Relaxed structures: I4/mmm Ba4Sb2O(001) on Fd-3m Si(110)

3 cells of Ba4Sb2O(001) on 4 of Si(110), with [1-10] along [1-10]; the film is strained by +3.4% and −2.5% in the plane and −0.1% along its normal. The learned potential PET-MAD placed the film on the substrate, for up to three pairs of terminations. DFT then relaxed up to 6 Å on each side of the interface, with the rest of the substrate held and the rest of the film rigid, and the same atoms of each slab alone.

The interface (36 Ba, 8 H, 9 O, 18 Sb and 96 Si atoms), relaxed in r2SCAN+rVV10:
167
Lattice="-7.6806 0 0 -3.8403 -10.862 0 0 0 64" pbc="T T F"
H -7.673 -8.639 7.578
H -3.832 -8.639 7.578
H -9.589 -6.282 7.577
H -5.749 -6.282 7.577
H -7.673 -3.208 7.578
H -3.832 -3.208 7.578
H -5.749 -0.851 7.577
H -1.909 -0.851 7.577
Si -9.593 -10.842 8.793
Si -5.753 -10.842 8.793
Si -7.672 -9.507 8.794
Si -3.832 -9.507 8.794
Si -5.753 -5.411 8.793
Si -1.913 -5.411 8.793
Si -7.672 -4.076 8.794
Si -3.832 -4.076 8.794
Si -7.675 -8.139 10.694
Si -3.834 -8.139 10.694
Si -9.594 -6.785 10.692
Si -5.754 -6.785 10.692
Si -7.675 -2.708 10.694
Si -3.835 -2.708 10.694
Si -5.754 -1.354 10.692
Si -1.913 -1.354 10.692
Si -9.598 -10.858 12.607
Si -5.758 -10.858 12.607
Si -7.677 -9.503 12.606
Si -3.836 -9.503 12.606
Si -9.598 -5.427 12.607
Si -5.758 -5.427 12.607
Si -7.677 -4.072 12.606
Si -3.836 -4.072 12.606
Si -7.681 -8.146 14.521
Si -3.84 -8.146 14.521
Si -9.601 -6.789 14.521
Si -5.76 -6.789 14.521
Si -7.681 -2.716 14.521
Si -3.84 -2.716 14.521
Si -5.76 -1.358 14.521
Si -1.92 -1.358 14.521
Si -7.681 -9.504 16.441
Si -3.84 -9.504 16.441
Si -5.76 -5.431 16.441
Si -1.92 -5.431 16.441
Si -7.681 -4.073 16.441
Si -3.84 -4.073 16.441
Si -5.76 0 16.441
Si -1.92 0 16.441
Si -7.681 -8.146 18.361
Si -3.84 -8.146 18.361
Si -9.601 -6.789 18.361
Si -5.76 -6.789 18.361
Si -7.681 -2.716 18.361
Si -3.84 -2.716 18.361
Si -5.76 -1.358 18.361
Si -1.92 -1.358 18.361
Si -7.681 -9.504 20.281
Si -3.84 -9.504 20.281
Si -5.76 -5.431 20.281
Si -1.92 -5.431 20.281
Si -7.681 -4.073 20.281
Si -3.84 -4.073 20.281
Si -5.76 0 20.281
Si -1.92 0 20.281
Si -7.681 -8.146 22.201
Si -3.84 -8.146 22.201
Si -9.601 -6.789 22.201
Si -5.76 -6.789 22.201
Si -7.681 -2.716 22.201
Si -3.84 -2.716 22.201
Si -5.76 -1.358 22.201
Si -1.92 -1.358 22.201
Si -7.681 -9.504 24.122
Si -3.84 -9.504 24.122
Si -5.76 -5.431 24.122
Si -1.92 -5.431 24.122
Si -7.681 -4.073 24.122
Si -3.84 -4.073 24.122
Si -5.76 0 24.122
Si -1.92 0 24.122
Si -9.582 -6.785 26.037
Si -5.759 -6.815 26.037
Si -3.855 -2.673 25.984
Si -1.917 -1.345 26.018
Si -7.684 -8.185 26.076
Si -3.816 -8.165 26.106
Si -7.688 -2.697 26.059
Si -5.782 -1.331 26.095
Si -3.861 -4.054 27.833
Si -5.788 -5.384 27.881
Si -1.923 -5.37 27.898
Si -7.675 -9.659 28.01
Si -7.672 -4.021 28.018
Si -1.846 -0.06 27.968
Si -3.832 -9.518 28.098
Si -5.792 -0.093 28.152
Si -7.834 -7.648 29.098
Si -3.642 -2.855 29.77
Si -3.998 -7.948 29.897
Si -9.751 -6.575 29.906
Si -5.924 -6.598 29.885
Si -1.91 -1.387 29.869
Si -7.667 -2.817 30.086
Si -5.54 -1.549 30.087
Ba -4.569 -4.474 32.109
Ba -8.04 -7.847 32.286
Ba -0.365 -0.442 32.284
Sb -8.136 -4.041 32.554
Sb -4.532 -0.577 32.583
Sb -4.208 -7.949 32.693
Ba -2.376 -5.955 35.127
Ba -2.478 -2.36 35.05
Ba -10.081 -9.631 35.242
Ba -6.261 -9.635 35.199
Ba -6.221 -5.963 35.179
Ba -6.279 -2.366 35.211
O -8.153 -7.773 35.274
O -4.319 -4.203 35.42
O -0.538 -0.562 35.398
Sb -4.335 -7.801 37.59
Sb -8.175 -4.18 37.59
Sb -4.335 -0.559 37.59
Ba -8.178 -7.8 38.193
Ba -4.337 -4.18 38.193
Ba -0.497 -0.559 38.193
Ba -4.338 -7.8 41.092
Ba -8.178 -4.179 41.092
Ba -4.338 -0.558 41.092
Sb -8.179 -7.801 41.696
Sb -4.339 -4.18 41.696
Sb -0.499 -0.559 41.696
Ba -10.097 -9.611 44.196
Ba -6.256 -9.611 44.195
O -4.336 -7.799 44.197
Ba -6.257 -5.99 44.196
Ba -2.416 -5.99 44.195
O -8.177 -4.179 44.197
Ba -6.256 -2.37 44.195
Ba -2.417 -2.369 44.196
O -4.336 -0.558 44.197
Sb -8.175 -7.801 46.697
Sb -4.335 -4.18 46.697
Sb -0.495 -0.559 46.697
Ba -4.337 -7.8 47.3
Ba -8.178 -4.18 47.3
Ba -4.337 -0.559 47.3
Ba -8.178 -7.8 50.199
Ba -4.338 -4.179 50.199
Ba -0.497 -0.558 50.199
Sb -4.339 -7.801 50.803
Sb -8.179 -4.18 50.803
Sb -4.339 -0.559 50.803
Ba -10.095 -9.615 53.423
Ba -6.253 -9.61 53.422
Ba -6.255 -5.994 53.423
Ba -2.412 -5.99 53.422
Ba -6.253 -2.369 53.422
Ba -2.414 -2.373 53.423
O -8.169 -7.797 53.758
O -4.329 -4.177 53.758
O -0.489 -0.556 53.758
Sb -4.332 -7.803 55.833
Sb -8.172 -4.182 55.833
Sb -4.332 -0.561 55.833
Ba -8.174 -7.8 56.393
Ba -4.334 -4.18 56.393
Ba -0.493 -0.559 56.393

The strained slab of I4/mmm Ba4Sb2O(001) alone (36 Ba, 9 O and 18 Sb atoms), relaxed in r2SCAN+rVV10:
63
Lattice="-7.6806 0 0 -3.8403 -10.862 0 0 0 38.4" pbc="T T F"
Ba -8.185 -7.783 7.029
Ba -4.343 -4.163 7.03
Ba -0.504 -0.541 7.031
Sb -4.343 -7.783 7.546
Sb -8.184 -4.164 7.545
Sb -4.343 -0.542 7.546
O -8.184 -7.783 9.649
O -4.343 -4.162 9.648
O -0.503 -0.541 9.647
Ba -10.103 -9.595 9.969
Ba -6.264 -9.594 9.969
Ba -6.264 -5.975 9.969
Ba -2.424 -5.973 9.97
Ba -6.264 -2.353 9.967
Ba -2.423 -2.354 9.969
Sb -4.345 -7.783 12.596
Sb -8.186 -4.162 12.596
Sb -4.346 -0.541 12.596
Ba -8.188 -7.782 13.199
Ba -4.348 -4.161 13.199
Ba -0.508 -0.541 13.199
Ba -4.348 -7.782 16.098
Ba -8.188 -4.161 16.098
Ba -4.348 -0.54 16.098
Sb -8.19 -7.782 16.702
Sb -4.349 -4.162 16.702
Sb -0.509 -0.541 16.702
Ba -10.108 -9.593 19.202
Ba -6.267 -9.593 19.201
O -4.347 -7.781 19.203
Ba -6.267 -5.972 19.202
Ba -2.426 -5.972 19.201
O -8.187 -4.161 19.203
Ba -6.267 -2.352 19.201
Ba -2.427 -2.351 19.202
O -4.347 -0.54 19.203
Sb -8.186 -7.783 21.703
Sb -4.346 -4.162 21.703
Sb -0.505 -0.541 21.703
Ba -4.348 -7.782 22.307
Ba -8.188 -4.161 22.307
Ba -4.348 -0.541 22.307
Ba -8.188 -7.782 25.205
Ba -4.348 -4.161 25.205
Ba -0.508 -0.54 25.205
Sb -4.349 -7.782 25.809
Sb -8.19 -4.162 25.809
Sb -4.35 -0.541 25.809
Ba -10.105 -9.597 28.429
Ba -6.263 -9.592 28.428
Ba -6.265 -5.976 28.429
Ba -2.423 -5.971 28.428
Ba -6.263 -2.351 28.428
Ba -2.425 -2.355 28.429
O -8.18 -7.779 28.764
O -4.339 -4.159 28.764
O -0.499 -0.538 28.764
Sb -4.343 -7.784 30.84
Sb -8.183 -4.164 30.84
Sb -4.343 -0.543 30.84
Ba -8.184 -7.782 31.399
Ba -4.344 -4.162 31.399
Ba -0.504 -0.541 31.399
